Relaxed structures from a DFT study of the reaction NH3(g) → NH2* + H* (dissociative adsorption) at two neighbouring atoms of a step's edge (bare Si and bare Si) on otherwise H-covered Si(001)-2×1 with unrebonded SB steps

They can include metastable forms and reference structures, such as a clean host or a free molecule. Learned potentials proposed many of the starting structures, and made any amorphous part.

A slab (H101NSi204), relaxed in r2SCAN+rVV10 with the first 128 atoms held:
306
Lattice="15.3748 0 0 0 30.7495 0 0 0 25" pbc="T T F"
H 1.922 0.789 6
H 5.766 0.789 6
H 9.609 0.789 6
H 13.453 0.789 6
H 1.922 3.055 6
H 5.766 3.055 6
H 9.609 3.055 6
H 13.453 3.055 6
H 1.922 4.633 6
H 5.766 4.633 6
H 9.609 4.633 6
H 13.453 4.633 6
H 1.922 6.899 6
H 5.766 6.899 6
H 9.609 6.899 6
H 13.453 6.899 6
H 1.922 8.476 6
H 5.766 8.476 6
H 9.609 8.476 6
H 13.453 8.476 6
H 1.922 10.742 6
H 5.766 10.742 6
H 9.609 10.742 6
H 13.453 10.742 6
H 1.922 12.32 6
H 5.766 12.32 6
H 9.609 12.32 6
H 13.453 12.32 6
H 1.922 14.586 6
H 5.766 14.586 6
H 9.609 14.586 6
H 13.453 14.586 6
H 1.922 16.164 6
H 5.766 16.164 6
H 9.609 16.164 6
H 13.453 16.164 6
H 1.922 18.43 6
H 5.766 18.43 6
H 9.609 18.43 6
H 13.453 18.43 6
H 1.922 20.007 6
H 5.766 20.007 6
H 9.609 20.007 6
H 13.453 20.007 6
H 1.922 22.273 6
H 5.766 22.273 6
H 9.609 22.273 6
H 13.453 22.273 6
H 1.922 23.851 6
H 5.766 23.851 6
H 9.609 23.851 6
H 13.453 23.851 6
H 1.922 26.117 6
H 5.766 26.117 6
H 9.609 26.117 6
H 13.453 26.117 6
H 1.922 27.695 6
H 5.766 27.695 6
H 9.609 27.695 6
H 13.453 27.695 6
H 1.922 29.961 6
H 5.766 29.961 6
H 9.609 29.961 6
H 13.453 29.961 6
Si 1.922 1.922 6.968
Si 5.766 1.922 6.968
Si 9.609 1.922 6.968
Si 13.453 1.922 6.968
Si 1.922 5.766 6.968
Si 5.766 5.766 6.968
Si 9.609 5.766 6.968
Si 13.453 5.766 6.968
Si 1.922 9.609 6.968
Si 5.766 9.609 6.968
Si 9.609 9.609 6.968
Si 13.453 9.609 6.968
Si 1.922 13.453 6.968
Si 5.766 13.453 6.968
Si 9.609 13.453 6.968
Si 13.453 13.453 6.968
Si 1.922 17.297 6.968
Si 5.766 17.297 6.968
Si 9.609 17.297 6.968
Si 13.453 17.297 6.968
Si 1.922 21.14 6.968
Si 5.766 21.14 6.968
Si 9.609 21.14 6.968
Si 13.453 21.14 6.968
Si 1.922 24.984 6.968
Si 5.766 24.984 6.968
Si 9.609 24.984 6.968
Si 13.453 24.984 6.968
Si 1.922 28.828 6.968
Si 5.766 28.828 6.968
Si 9.609 28.828 6.968
Si 13.453 28.828 6.968
Si 0 1.922 8.327
Si 3.844 1.922 8.327
Si 7.687 1.922 8.327
Si 11.531 1.922 8.327
Si 0 5.766 8.327
Si 3.844 5.766 8.327
Si 7.687 5.766 8.327
Si 11.531 5.766 8.327
Si 0 9.609 8.327
Si 3.844 9.609 8.327
Si 7.687 9.609 8.327
Si 11.531 9.609 8.327
Si 0 13.453 8.327
Si 3.844 13.453 8.327
Si 7.687 13.453 8.327
Si 11.531 13.453 8.327
Si 0 17.297 8.327
Si 3.844 17.297 8.327
Si 7.687 17.297 8.327
Si 11.531 17.297 8.327
Si 0 21.14 8.327
Si 3.844 21.14 8.327
Si 7.687 21.14 8.327
Si 11.531 21.14 8.327
Si 0 24.984 8.327
Si 3.844 24.984 8.327
Si 7.687 24.984 8.327
Si 11.531 24.984 8.327
Si 0 28.828 8.327
Si 3.844 28.828 8.327
Si 7.687 28.828 8.327
Si 11.531 28.828 8.327
Si 0 0.001 9.624
Si 3.843 0.001 9.624
Si 7.688 0.001 9.624
Si 11.531 0.001 9.624
Si 3.837 7.685 9.622
Si 7.689 7.686 9.622
Si 11.534 7.686 9.623
Si 15.371 7.686 9.625
Si 0 3.843 9.745
Si 3.84 3.843 9.743
Si 7.688 3.843 9.744
Si 11.533 3.843 9.743
Si 3.852 11.514 9.715
Si 7.681 11.517 9.713
Si 11.553 11.511 9.718
Si 15.344 11.516 9.72
Si 3.862 15.368 9.693
Si 7.673 15.371 9.685
Si 11.565 15.376 9.683
Si 15.341 15.368 9.695
Si 3.877 19.218 9.682
Si 7.655 19.219 9.682
Si 11.568 19.22 9.68
Si 15.34 19.219 9.681
Si 3.864 23.065 9.687
Si 7.668 23.065 9.687
Si 11.552 23.066 9.686
Si 15.355 23.065 9.686
Si 3.861 26.923 9.714
Si 7.671 26.923 9.714
Si 11.549 26.923 9.714
Si 15.358 26.923 9.714
Si 1.922 0.02 10.932
Si 5.765 0.003 10.932
Si 9.609 0.02 10.932
Si 13.453 0.005 10.932
Si 1.918 7.666 10.934
Si 5.763 7.667 10.922
Si 9.611 7.668 10.93
Si 13.451 7.685 10.939
Si 9.613 19.227 10.95
Si 1.915 15.325 10.994
Si 9.62 15.342 10.975
Si 1.921 19.216 10.953
Si 1.922 23.108 10.995
Si 9.611 23.112 10.994
Si 5.763 3.833 11.145
Si 9.612 3.837 11.148
Si 1.913 11.447 11.053
Si 5.769 11.506 11.127
Si 9.612 11.477 11.059
Si 5.774 15.383 11.105
Si 13.444 15.352 11.128
Si 5.765 19.217 11.123
Si 13.454 19.214 11.124
Si 5.766 23.049 11.1
Si 13.454 23.05 11.099
Si 5.766 26.917 11.14
Si 13.454 26.918 11.14
Si 1.922 26.992 11.052
Si 9.61 26.994 11.051
Si 1.92 3.841 11.153
Si 13.453 3.842 11.152
Si 13.445 11.541 11.162
Si 1.894 13.383 12.34
Si 9.751 13.428 12.334
Si 1.917 17.284 12.268
Si 9.626 17.296 12.258
Si 1.922 21.148 12.268
Si 9.613 21.155 12.267
Si 1.923 25.053 12.335
Si 9.611 25.057 12.334
Si 1.921 1.829 12.417
Si 5.765 1.821 12.412
Si 9.61 1.829 12.416
Si 13.453 1.825 12.411
Si 5.754 5.849 12.403
Si 9.622 5.849 12.406
Si 1.916 5.854 12.416
Si 13.452 5.861 12.411
Si 1.914 9.489 12.399
Si 5.753 9.49 12.392
Si 9.626 9.5 12.39
Si 13.448 9.512 12.408
Si 1.921 28.948 12.399
Si 5.766 28.932 12.408
Si 9.61 28.949 12.399
Si 13.453 28.933 12.407
Si 5.749 13.456 12.501
Si 5.763 17.295 12.525
Si 13.446 17.288 12.514
Si 5.767 21.141 12.523
Si 13.453 21.14 12.519
Si 5.766 24.954 12.496
Si 13.454 24.955 12.495
Si 13.339 13.468 12.572
Si -0.001 1.209 13.629
Si 3.843 1.208 13.629
Si 7.687 1.209 13.628
Si 11.533 1.21 13.629
Si 7.687 6.435 13.611
Si 3.84 6.47 13.628
Si 11.533 6.477 13.631
Si 15.371 6.478 13.63
Si 7.689 8.836 13.568
Si 3.836 8.881 13.62
Si 11.533 8.891 13.632
Si 15.368 8.889 13.626
Si 7.823 13.629 13.635
Si 0 29.547 13.624
Si 3.843 29.546 13.623
Si 7.688 29.547 13.623
Si 11.531 29.548 13.623
Si 7.806 17.335 13.742
Si 0.023 13.472 13.762
Si 3.75 13.478 13.777
Si 0.102 17.295 13.757
Si 3.728 17.296 13.762
Si 11.424 17.277 13.765
Si 0.11 21.137 13.76
Si 3.733 21.137 13.761
Si 7.801 21.149 13.76
Si 11.423 21.137 13.762
Si 0.072 24.956 13.768
Si 3.773 24.955 13.769
Si 7.76 24.963 13.768
Si 11.462 24.959 13.768
Si 11.421 13.204 13.983
H 7.773 11.26 14.547
H 0.089 12.266 14.649
H 0.088 26.173 14.64
H 3.757 26.172 14.641
H 7.774 26.183 14.635
H 11.447 26.177 14.638
H 3.743 12.26 14.651
N 8.094 12.178 14.872
Si 10.872 15.309 14.938
H 3.848 1.737 15.025
H 7.684 1.739 15.024
H 11.534 1.739 15.025
H 15.371 1.738 15.026
H 3.85 5.945 15.025
H 7.683 5.949 15.022
H 11.527 5.937 15.024
H 15.371 5.946 15.026
H 0.009 9.415 15.023
H 3.849 9.415 15.015
H 7.678 9.357 14.981
H 11.51 9.412 15.03
H 9.12 12.106 14.996
Si 0.696 15.377 14.986
Si 3.109 15.39 14.998
Si 8.463 15.447 14.968
Si 0.714 19.214 14.976
Si 3.122 19.217 14.979
Si 8.419 19.237 14.979
Si 10.825 19.208 14.973
Si 0.716 23.047 14.995
Si 3.127 23.047 14.995
Si 8.407 23.057 14.996
Si 10.818 23.05 14.994
H 0.008 29.018 15.019
H 3.835 29.018 15.019
H 7.696 29.02 15.02
H 11.523 29.019 15.019
H 7.674 12.344 15.784
H 7.846 15.342 16.329
H 0.174 15.408 16.384
H 3.65 15.402 16.391
H 11.316 15.445 16.36
H 0.18 19.217 16.37
H 3.66 19.216 16.372
H 7.871 19.221 16.368
H 11.354 19.222 16.369
H 0.181 23.031 16.388
H 3.663 23.03 16.388
H 7.87 23.037 16.389
H 11.353 23.036 16.388

A slab (H101NSi204, net moment 2 μB), relaxed in r2SCAN+rVV10 with the first 128 atoms held:
306
Lattice="15.3748 0 0 0 30.7495 0 0 0 25" pbc="T T F"
H 1.922 0.789 6
H 5.766 0.789 6
H 9.609 0.789 6
H 13.453 0.789 6
H 1.922 3.055 6
H 5.766 3.055 6
H 9.609 3.055 6
H 13.453 3.055 6
H 1.922 4.633 6
H 5.766 4.633 6
H 9.609 4.633 6
H 13.453 4.633 6
H 1.922 6.899 6
H 5.766 6.899 6
H 9.609 6.899 6
H 13.453 6.899 6
H 1.922 8.476 6
H 5.766 8.476 6
H 9.609 8.476 6
H 13.453 8.476 6
H 1.922 10.742 6
H 5.766 10.742 6
H 9.609 10.742 6
H 13.453 10.742 6
H 1.922 12.32 6
H 5.766 12.32 6
H 9.609 12.32 6
H 13.453 12.32 6
H 1.922 14.586 6
H 5.766 14.586 6
H 9.609 14.586 6
H 13.453 14.586 6
H 1.922 16.164 6
H 5.766 16.164 6
H 9.609 16.164 6
H 13.453 16.164 6
H 1.922 18.43 6
H 5.766 18.43 6
H 9.609 18.43 6
H 13.453 18.43 6
H 1.922 20.007 6
H 5.766 20.007 6
H 9.609 20.007 6
H 13.453 20.007 6
H 1.922 22.273 6
H 5.766 22.273 6
H 9.609 22.273 6
H 13.453 22.273 6
H 1.922 23.851 6
H 5.766 23.851 6
H 9.609 23.851 6
H 13.453 23.851 6
H 1.922 26.117 6
H 5.766 26.117 6
H 9.609 26.117 6
H 13.453 26.117 6
H 1.922 27.695 6
H 5.766 27.695 6
H 9.609 27.695 6
H 13.453 27.695 6
H 1.922 29.961 6
H 5.766 29.961 6
H 9.609 29.961 6
H 13.453 29.961 6
Si 1.922 1.922 6.968
Si 5.766 1.922 6.968
Si 9.609 1.922 6.968
Si 13.453 1.922 6.968
Si 1.922 5.766 6.968
Si 5.766 5.766 6.968
Si 9.609 5.766 6.968
Si 13.453 5.766 6.968
Si 1.922 9.609 6.968
Si 5.766 9.609 6.968
Si 9.609 9.609 6.968
Si 13.453 9.609 6.968
Si 1.922 13.453 6.968
Si 5.766 13.453 6.968
Si 9.609 13.453 6.968
Si 13.453 13.453 6.968
Si 1.922 17.297 6.968
Si 5.766 17.297 6.968
Si 9.609 17.297 6.968
Si 13.453 17.297 6.968
Si 1.922 21.14 6.968
Si 5.766 21.14 6.968
Si 9.609 21.14 6.968
Si 13.453 21.14 6.968
Si 1.922 24.984 6.968
Si 5.766 24.984 6.968
Si 9.609 24.984 6.968
Si 13.453 24.984 6.968
Si 1.922 28.828 6.968
Si 5.766 28.828 6.968
Si 9.609 28.828 6.968
Si 13.453 28.828 6.968
Si 0 1.922 8.327
Si 3.844 1.922 8.327
Si 7.687 1.922 8.327
Si 11.531 1.922 8.327
Si 0 5.766 8.327
Si 3.844 5.766 8.327
Si 7.687 5.766 8.327
Si 11.531 5.766 8.327
Si 0 9.609 8.327
Si 3.844 9.609 8.327
Si 7.687 9.609 8.327
Si 11.531 9.609 8.327
Si 0 13.453 8.327
Si 3.844 13.453 8.327
Si 7.687 13.453 8.327
Si 11.531 13.453 8.327
Si 0 17.297 8.327
Si 3.844 17.297 8.327
Si 7.687 17.297 8.327
Si 11.531 17.297 8.327
Si 0 21.14 8.327
Si 3.844 21.14 8.327
Si 7.687 21.14 8.327
Si 11.531 21.14 8.327
Si 0 24.984 8.327
Si 3.844 24.984 8.327
Si 7.687 24.984 8.327
Si 11.531 24.984 8.327
Si 0 28.828 8.327
Si 3.844 28.828 8.327
Si 7.687 28.828 8.327
Si 11.531 28.828 8.327
Si 0 0.002 9.624
Si 3.844 0.002 9.624
Si 7.687 0.002 9.624
Si 11.531 0.002 9.624
Si 0 7.686 9.624
Si 3.843 7.686 9.625
Si 7.687 7.686 9.624
Si 11.531 7.686 9.624
Si 0 3.844 9.746
Si 3.843 3.844 9.746
Si 7.688 3.844 9.746
Si 11.53 3.844 9.746
Si 3.86 11.514 9.714
Si 7.671 11.514 9.713
Si 11.549 11.514 9.713
Si 15.358 11.514 9.714
Si 3.862 15.373 9.684
Si 7.667 15.37 9.688
Si 11.554 15.371 9.687
Si 15.358 15.373 9.683
Si 3.879 19.218 9.683
Si 7.655 19.217 9.684
Si 11.564 19.217 9.684
Si 15.34 19.218 9.683
Si 3.864 23.065 9.687
Si 7.667 23.065 9.686
Si 11.551 23.065 9.686
Si 15.355 23.065 9.687
Si 3.861 26.923 9.714
Si 7.67 26.923 9.714
Si 11.548 26.923 9.714
Si 15.358 26.923 9.714
Si 1.922 0.021 10.932
Si 5.766 0.006 10.933
Si 9.609 0.02 10.932
Si 13.453 0.006 10.933
Si 1.921 7.667 10.933
Si 5.766 7.681 10.933
Si 9.609 7.664 10.932
Si 13.453 7.682 10.933
Si 9.61 11.445 11.049
Si 1.922 15.329 10.993
Si 9.612 15.32 10.995
Si 1.922 19.218 10.953
Si 9.61 19.208 10.959
Si 1.922 23.108 10.995
Si 9.609 23.106 10.994
Si 1.921 11.445 11.052
Si 5.765 11.519 11.137
Si 13.454 11.522 11.138
Si 5.763 15.387 11.097
Si 13.458 15.387 11.096
Si 5.767 19.214 11.127
Si 13.452 19.215 11.127
Si 5.766 23.049 11.1
Si 13.453 23.05 11.1
Si 5.766 26.918 11.14
Si 13.453 26.918 11.14
Si 1.922 26.993 11.052
Si 9.609 26.992 11.052
Si 1.922 3.843 11.154
Si 5.766 3.844 11.152
Si 9.609 3.843 11.155
Si 13.452 3.844 11.152
Si 1.919 13.385 12.334
Si 9.615 13.369 12.349
Si 1.922 17.286 12.268
Si 9.612 17.273 12.277
Si 1.922 21.149 12.268
Si 9.61 21.146 12.268
Si 1.922 25.054 12.334
Si 9.609 25.052 12.334
Si 1.922 1.831 12.416
Si 5.766 1.825 12.412
Si 9.609 1.83 12.417
Si 13.453 1.825 12.412
Si 1.921 5.856 12.416
Si 5.765 5.863 12.413
Si 9.609 5.857 12.419
Si 13.453 5.863 12.412
Si 1.921 9.489 12.399
Si 5.762 9.505 12.405
Si 9.608 9.491 12.391
Si 13.456 9.507 12.404
Si 1.922 28.949 12.399
Si 5.765 28.934 12.407
Si 9.609 28.948 12.399
Si 13.453 28.934 12.407
Si 5.761 13.478 12.495
Si 13.449 13.482 12.495
Si 5.769 17.289 12.527
Si 13.45 17.29 12.525
Si 5.766 21.14 12.522
Si 13.452 21.14 12.522
Si 5.766 24.954 12.496
Si 13.453 24.955 12.496
Si -0.001 1.21 13.629
Si 3.844 1.21 13.629
Si 7.686 1.209 13.629
Si 11.532 1.209 13.629
Si -0.001 6.478 13.629
Si 3.844 6.478 13.629
Si 7.686 6.481 13.631
Si 11.532 6.48 13.63
Si 0 8.89 13.623
Si 3.842 8.889 13.623
Si 7.687 8.896 13.618
Si 11.531 8.894 13.614
Si 0 29.548 13.624
Si 3.843 29.548 13.624
Si 7.688 29.547 13.624
Si 11.531 29.547 13.624
Si 7.755 13.517 13.737
Si 0.067 13.48 13.767
Si 3.769 13.479 13.768
Si 11.463 13.499 13.756
Si 0.11 17.297 13.761
Si 3.733 17.296 13.761
Si 7.8 17.288 13.771
Si 11.421 17.285 13.774
Si 0.111 21.138 13.761
Si 3.733 21.138 13.761
Si 7.799 21.137 13.761
Si 11.42 21.137 13.761
Si 0.071 24.956 13.768
Si 3.773 24.956 13.768
Si 7.759 24.955 13.768
Si 11.46 24.956 13.768
H 0.082 12.265 14.642
H 3.75 12.261 14.638
H 0.087 26.173 14.64
H 3.757 26.173 14.64
H 7.776 26.173 14.639
H 11.443 26.174 14.639
H 3.847 1.738 15.025
H 7.684 1.737 15.026
H 11.534 1.738 15.026
H 15.371 1.738 15.025
H 3.846 5.95 15.026
H 7.684 5.959 15.03
H 11.535 5.959 15.03
H 15.372 5.95 15.026
H 0.006 9.419 15.019
H 3.836 9.419 15.019
H 7.698 9.433 15.013
H 11.52 9.429 15.012
Si 0.715 15.386 14.995
Si 3.126 15.387 14.996
Si 8.412 15.371 15.007
Si 10.814 15.366 15.007
Si 0.718 19.217 14.979
Si 3.125 19.217 14.979
Si 8.408 19.217 14.981
Si 10.814 19.216 14.98
Si 0.716 23.048 14.995
Si 3.128 23.048 14.996
Si 8.404 23.048 14.996
Si 10.815 23.048 14.996
H 0.008 29.019 15.019
H 3.836 29.019 15.019
H 7.695 29.018 15.019
H 11.523 29.018 15.019
H 9.999 11.189 15.619
N 9.738 12.057 16.076
H 8.787 11.938 16.406
H 0.18 15.404 16.388
H 3.663 15.403 16.389
H 7.867 15.389 16.397
H 11.349 15.389 16.401
H 0.182 19.218 16.372
H 3.662 19.218 16.372
H 7.871 19.222 16.375
H 11.349 19.223 16.374
H 0.181 23.031 16.389
H 3.663 23.031 16.389
H 7.868 23.03 16.388
H 11.351 23.03 16.388
H 10.332 12.149 16.892
